Relaxed surfaces of Sr2BeO3 (Cmce)

Miller indices refer to the conventional cell with roughly a = 5.4 Å, b = 10.6 Å, c = 11.7 Å. A slab's termination, or an adsorbate's site, needn't be the most stable one. Unless it was free, the lattice is the bulk crystal's, which may come from another functional.

A (010) slab (8 Be, 24 O and 16 Sr atoms), relaxed in r2SCAN+rVV10:
48
Lattice="5.2466 0 0 0 11.4899 0 0 0 24.6173" pbc="T T F"
Sr 2.623 1.686 7.787
Sr 0 4.059 7.787
O 0 1.532 7.864
O 2.623 4.213 7.864
Sr 2.623 6.639 8.51
Sr 0 10.596 8.51
O 0 6.306 8.768
O 2.623 10.929 8.768
O 1.312 8.617 9.525
O 3.935 8.617 9.525
Be 0 1.916 9.586
Be 2.623 3.829 9.586
Be 0 7.676 9.708
Be 2.623 9.559 9.708
O 1.312 2.872 9.822
O 3.935 2.872 9.822
O 0 0.57 10.574
O 2.623 5.175 10.574
Sr 2.623 0.873 10.797
Sr 0 4.872 10.797
O 0 7.268 11.476
O 2.623 9.967 11.476
Sr 2.623 7.463 11.648
Sr 0 9.772 11.648
Sr 0 1.718 12.969
Sr 2.623 4.027 12.969
O 2.623 1.523 13.141
O 0 4.222 13.141
Sr 0 6.618 13.82
Sr 2.623 10.617 13.82
O 2.623 6.315 14.043
O 0 10.92 14.043
O 1.312 8.617 14.795
O 3.935 8.617 14.795
Be 2.623 1.931 14.91
Be 0 3.814 14.91
Be 2.623 7.661 15.031
Be 0 9.574 15.031
O 1.312 2.872 15.092
O 3.935 2.872 15.092
O 2.623 0.561 15.849
O 0 5.184 15.849
Sr 0 0.894 16.107
Sr 2.623 4.851 16.107
O 2.623 7.277 16.753
Sr 0 7.431 16.83
Sr 2.623 9.804 16.83
O 0 9.958 16.753

A (011) slab (12 Be, 36 O and 24 Sr atoms), relaxed in r2SCAN+rVV10 with the first 30 atoms held:
72
Lattice="5.2466 0 0 0 15.5147 0 0 0 28.1588" pbc="T T F"
O 0 8.721 11.756
O 1.312 2.979 11.986
O 3.935 2.979 11.986
O 1.312 11.032 12.312
O 3.935 11.032 12.312
O 0 5.29 12.542
Sr 0 0.924 12.686
Be 0 10.163 12.738
Be 2.623 2.471 12.809
Sr 2.623 5.331 12.853
O 2.623 0.792 12.971
Sr 2.623 13.9 13.747
O 2.623 7.673 13.766
O 0 14.206 13.819
Sr 0 7.377 13.87
O 2.623 3.308 14.34
Sr 2.623 10.136 14.289
Sr 0 3.613 14.411
O 0 9.84 14.393
O 0 1.207 15.188
Sr 0 12.182 15.306
Be 0 15.043 15.349
Be 2.623 7.35 15.421
Sr 2.623 1.075 15.473
O 2.623 12.224 15.617
O 1.312 6.481 15.846
O 3.935 6.481 15.846
O 1.312 14.535 16.173
O 3.935 14.535 16.173
O 2.623 8.792 16.402
Be 2.623 0.298 8.087
O 1.338 15.012 8.26
O 3.909 15.012 8.26
O 2.623 1.78 8.627
Sr 0 1.628 8.744
Sr 2.623 12.878 8.741
Be 0 14.417 8.93
O 0 12.797 9.182
O 0 4.048 9.893
O 2.623 10.687 9.948
Sr 2.623 3.814 9.955
Sr 0 10.535 9.962
Sr 0 6.387 10.421
O 0 15.363 10.542
O 2.623 6.344 10.584
Sr 2.623 0.095 10.651
O 2.623 13.21 11.283
Be 0 3.746 11.512
Sr 2.623 8.663 11.467
Be 2.623 11.532 11.463
Sr 0 13.136 11.628
Sr 2.623 4.377 16.531
Be 2.623 13.768 16.647
Be 0 5.982 16.696
Sr 0 8.851 16.692
O 0 4.303 16.876
Sr 0 1.904 17.508
O 2.623 2.151 17.617
O 0 11.17 17.574
Sr 2.623 11.126 17.737
O 0 6.827 18.21
Sr 2.623 6.978 18.197
Sr 0 13.7 18.204
O 2.623 13.465 18.265
O 2.623 4.716 18.977
Be 2.623 3.097 19.229
Sr 2.623 0.371 19.414
Sr 0 4.636 19.418
O 0 0.219 19.532
O 1.286 2.502 19.899
O 3.961 2.502 19.899
Be 0 1.7 20.072

A (021) slab (12 Be, 36 O and 24 Sr atoms), relaxed in r2SCAN+rVV10 with the first 24 atoms held:
72
Lattice="5.2466 0 0 2.6233 12.617 0 0 0 28.397" pbc="T T F"
Sr 5.247 8.787 12.447
O 2.623 8.473 12.455
Be 5.247 5.788 12.672
Sr 5.247 2.661 12.849
O 1.312 4.83 12.811
O 3.935 4.83 12.811
O 2.623 2.448 13.079
Sr 5.247 12.536 13.083
O 5.247 0.188 13.244
Be 2.623 4.095 13.44
O 5.247 6.86 14.047
Sr 2.623 10.424 14.041
O 5.247 10.368 14.35
Sr 2.623 6.805 14.356
Be 5.247 0.516 14.957
O 2.623 4.424 15.153
O 5.247 2.164 15.318
Sr 5.247 4.693 15.314
Sr 2.623 1.951 15.548
O 3.935 12.398 15.586
O 6.558 12.398 15.586
Be 5.247 11.441 15.725
O 2.623 8.755 15.942
Sr 5.247 8.442 15.95
Sr 2.623 6.234 7.346
O 5.247 6.235 7.555
O 1.327 2.36 7.842
O 3.92 2.36 7.842
Sr 2.623 0.176 7.896
Be 5.247 1.573 7.985
Be 2.623 3.111 8.026
O 5.247 0.021 8.134
Sr 2.623 10.21 8.502
O 5.247 10.461 8.544
Sr 5.247 4.246 8.97
O 2.623 4.41 8.951
O 2.623 7.844 9.004
Sr 5.247 7.978 9.156
Be 5.247 10.896 10.155
O 5.247 12.578 10.438
O 5.247 2.302 10.546
Sr 2.623 2.447 10.644
Sr 2.623 12.54 10.698
O 3.91 10.231 10.861
O 6.583 10.231 10.861
Sr 2.623 6.187 11.044
O 5.247 6.614 11.2
Be 2.623 9.499 11.278
Be 2.623 7.729 17.119
O 5.247 10.614 17.197
Sr 2.623 11.041 17.353
O 3.91 6.997 17.536
O 6.583 6.997 17.536
Sr 2.623 4.688 17.699
Sr 5.247 2.164 17.753
O 2.623 2.31 17.851
O 5.247 4.651 17.959
Be 5.247 6.333 18.242
Sr 5.247 9.25 19.241
O 5.247 0.202 19.446
Sr 2.623 0.365 19.427
O 2.623 9.384 19.393
O 5.247 6.767 19.853
Sr 2.623 7.018 19.895
O 2.623 4.59 20.263
Be 5.247 1.5 20.371
Be 2.623 3.038 20.412
Sr 5.247 4.435 20.501
O 1.296 2.252 20.555
O 3.95 2.252 20.555
O 5.247 10.994 20.842
Sr 2.623 10.995 21.051

A (100) slab (16 Be, 48 O and 32 Sr atoms), relaxed in r2SCAN+rVV10:
96
Lattice="10.4253 0 0 0 11.4899 0 0 0 25.8931" pbc="T T F"
O 2.392 2.787 7.782
O 7.604 2.958 7.782
Sr 5.283 2.087 8.05
Sr 0.07 3.658 8.05
O 6.991 0.542 8.999
Be 8.024 2.035 9.002
Be 2.812 3.71 9.002
O 1.778 5.203 8.999
Sr 3.889 6.402 9.012
O 8.829 6.466 9.044
O 3.617 10.769 9.044
Sr 9.102 10.832 9.012
Sr 1.822 0.925 9.083
O 9.731 1.621 9.086
O 4.518 4.124 9.086
Sr 7.034 4.82 9.083
O 6.214 7.34 9.059
Sr 0.608 7.369 9.121
O 1.002 9.895 9.059
Sr 5.821 9.866 9.121
Be 7.751 7.556 9.251
Be 2.539 9.679 9.251
O 2.957 8.424 10.071
O 8.169 8.811 10.071
O 7.655 2.81 10.439
O 2.442 2.935 10.439
Sr 9.884 1.813 11.543
Sr 4.671 3.932 11.543
Be 2.609 7.628 11.545
Be 7.822 9.607 11.545
O 1.678 0.593 11.637
Sr 6.725 0.901 11.601
Sr 1.512 4.844 11.601
O 6.89 5.152 11.637
O 3.591 6.267 11.561
O 0.918 7.295 11.553
O 6.131 9.94 11.553
O 8.804 10.968 11.561
Be 2.671 1.965 11.729
Be 7.884 3.78 11.729
Sr 8.952 6.561 11.689
Sr 5.755 7.461 11.655
Sr 0.542 9.774 11.655
Sr 3.74 10.674 11.689
O 4.315 1.536 11.854
O 9.527 4.209 11.854
O 2.953 8.62 12.8
O 8.165 8.615 12.8
O 2.26 2.87 13.093
O 7.473 2.875 13.093
O 6.111 7.281 14.039
O 0.898 9.954 14.039
Sr 1.473 0.816 14.204
Sr 4.671 1.716 14.238
Sr 9.883 4.029 14.238
Sr 6.686 4.929 14.204
Be 7.754 7.71 14.164
Be 2.542 9.525 14.164
O 6.834 0.522 14.332
O 9.507 1.55 14.341
Be 7.816 1.883 14.348
Be 2.603 3.862 14.348
O 4.295 4.195 14.341
O 1.621 5.223 14.332
O 8.748 6.338 14.256
Sr 3.701 6.646 14.292
Sr 8.913 10.589 14.292
O 3.535 10.897 14.256
Sr 0.542 7.558 14.35
Sr 5.754 9.677 14.35
O 2.771 8.555 15.454
O 7.983 8.68 15.454
O 7.469 2.679 15.822
O 2.256 3.066 15.822
Be 2.674 1.811 16.642
Be 7.887 3.934 16.642
O 1.596 0.721 16.849
O 4.211 1.595 16.834
Sr 9.817 1.624 16.772
Sr 4.605 4.121 16.772
O 9.423 4.15 16.834
O 6.809 5.024 16.849
Sr 8.603 6.67 16.81
O 0.695 7.366 16.807
O 5.907 9.869 16.807
Sr 3.391 10.565 16.81
Sr 6.536 0.657 16.881
Sr 1.323 5.088 16.881
O 3.434 6.287 16.894
Be 2.401 7.78 16.891
Be 7.614 9.455 16.891
O 8.647 10.948 16.894
Sr 5.142 7.832 17.843
Sr 10.355 9.403 17.843
O 8.034 8.532 18.111
O 2.821 8.703 18.111
